Relaxed structures from a DFT study of BH2N(CH3)2 adsorbed on Mo(110)

They can include metastable forms and reference structures, such as a clean host or a free molecule. Learned potentials proposed many of the starting structures, and made any amorphous part.

A slab (BC2H8Mo64N), relaxed in rev-vdW-DF2 with the first 32 atoms held:
76
Lattice="10.9074 0 0 -3.6358 10.2836 0 0 0 25" pbc="T T F"
Mo 0 0 6
Mo 2.727 0 6
Mo 5.454 0 6
Mo 8.181 0 6
Mo -0.909 2.571 6
Mo 1.818 2.571 6
Mo 4.545 2.571 6
Mo 7.272 2.571 6
Mo -1.818 5.142 6
Mo 0.909 5.142 6
Mo 3.636 5.142 6
Mo 6.363 5.142 6
Mo -2.727 7.713 6
Mo 0 7.713 6
Mo 2.727 7.713 6
Mo 5.454 7.713 6
Mo 0.909 1.285 8.226
Mo 3.636 1.285 8.226
Mo 6.363 1.285 8.226
Mo 9.089 1.285 8.226
Mo 0 3.856 8.226
Mo 2.727 3.856 8.226
Mo 5.454 3.856 8.226
Mo 8.181 3.856 8.226
Mo -0.909 6.427 8.226
Mo 1.818 6.427 8.226
Mo 4.545 6.427 8.226
Mo 7.272 6.427 8.226
Mo -1.818 8.998 8.226
Mo 0.909 8.998 8.226
Mo 3.636 8.998 8.226
Mo 6.363 8.998 8.226
Mo 7.268 2.551 10.446
Mo 0.014 7.722 10.45
Mo 5.454 0 10.472
Mo 8.183 0.002 10.459
Mo 10.906 0.001 10.457
Mo 1.819 2.571 10.454
Mo 4.548 2.573 10.47
Mo 9.991 2.575 10.47
Mo 3.636 5.143 10.453
Mo 6.37 5.128 10.471
Mo 9.081 5.146 10.47
Mo 0.897 5.154 10.469
Mo -2.708 7.704 10.476
Mo 2.727 7.712 10.458
Mo 5.454 7.715 10.453
Mo -0.91 10.281 10.468
Mo 0.913 1.287 12.606
Mo 3.638 1.282 12.602
Mo 6.369 1.288 12.6
Mo 9.098 1.28 12.607
Mo 0.055 3.823 12.59
Mo 2.726 3.854 12.604
Mo 5.437 3.851 12.584
Mo 1.84 6.432 12.596
Mo 4.521 6.431 12.608
Mo 7.179 6.488 12.638
Mo -1.817 9.009 12.586
Mo 0.915 8.999 12.598
Mo 3.638 9.001 12.597
Mo 6.346 9.023 12.609
Mo 8.219 3.857 12.66
Mo -0.884 6.398 12.702
B 8.48 5.515 14.291
H 7.421 6.219 14.533
H 8.278 4.273 14.573
N -1.212 6.121 14.942
H -0.216 4.25 15.12
H -2.106 8.024 15.223
C -0.301 5.211 15.658
H 0.701 5.658 15.74
C -1.385 7.362 15.725
H -0.42 7.882 15.816
H -0.697 5 16.669
H -1.77 7.123 16.733

A slab (BC2H8Mo64N), relaxed in rev-vdW-DF2 with the first 32 atoms held:
76
Lattice="10.9074 0 0 -3.6358 10.2836 0 0 0 25" pbc="T T F"
Mo 0 0 6
Mo 2.727 0 6
Mo 5.454 0 6
Mo 8.181 0 6
Mo -0.909 2.571 6
Mo 1.818 2.571 6
Mo 4.545 2.571 6
Mo 7.272 2.571 6
Mo -1.818 5.142 6
Mo 0.909 5.142 6
Mo 3.636 5.142 6
Mo 6.363 5.142 6
Mo -2.727 7.713 6
Mo 0 7.713 6
Mo 2.727 7.713 6
Mo 5.454 7.713 6
Mo 0.909 1.285 8.226
Mo 3.636 1.285 8.226
Mo 6.363 1.285 8.226
Mo 9.089 1.285 8.226
Mo 0 3.856 8.226
Mo 2.727 3.856 8.226
Mo 5.454 3.856 8.226
Mo 8.181 3.856 8.226
Mo -0.909 6.427 8.226
Mo 1.818 6.427 8.226
Mo 4.545 6.427 8.226
Mo 7.272 6.427 8.226
Mo -1.818 8.998 8.226
Mo 0.909 8.998 8.226
Mo 3.636 8.998 8.226
Mo 6.363 8.998 8.226
Mo 4.54 2.551 10.443
Mo -2.71 7.724 10.443
Mo 2.728 -0.001 10.472
Mo 5.454 -0.001 10.459
Mo 8.178 0.001 10.456
Mo 10.906 -0.001 10.469
Mo 1.818 2.573 10.469
Mo 7.264 2.573 10.466
Mo 9.995 2.573 10.458
Mo 0.908 5.144 10.456
Mo 3.645 5.131 10.469
Mo 6.352 5.149 10.468
Mo 9.085 5.148 10.466
Mo 0.001 7.712 10.459
Mo 2.735 7.707 10.464
Mo 5.467 7.708 10.469
Mo 0.913 1.282 12.6
Mo 3.643 1.289 12.601
Mo 6.369 1.28 12.603
Mo 9.091 1.286 12.607
Mo 8.242 3.813 12.597
Mo 0 3.854 12.607
Mo 2.717 3.854 12.584
Mo 5.484 3.858 12.647
Mo -0.902 6.423 12.603
Mo 1.784 6.432 12.597
Mo 7.281 6.398 12.646
Mo -1.819 8.991 12.601
Mo 0.903 9.002 12.599
Mo 3.62 9.028 12.597
Mo 6.361 9.007 12.583
Mo 4.477 6.475 12.692
B 5.851 5.505 14.31
H 5.785 4.239 14.551
H 7.023 5.989 14.551
N 4.747 6.286 14.973
H 3.499 4.59 15.216
H 5.927 8.029 15.214
C 3.716 5.542 15.72
C 5.101 7.507 15.719
H 2.789 6.134 15.779
H 4.234 8.183 15.775
H 4.075 5.328 16.744
H 5.421 7.242 16.744
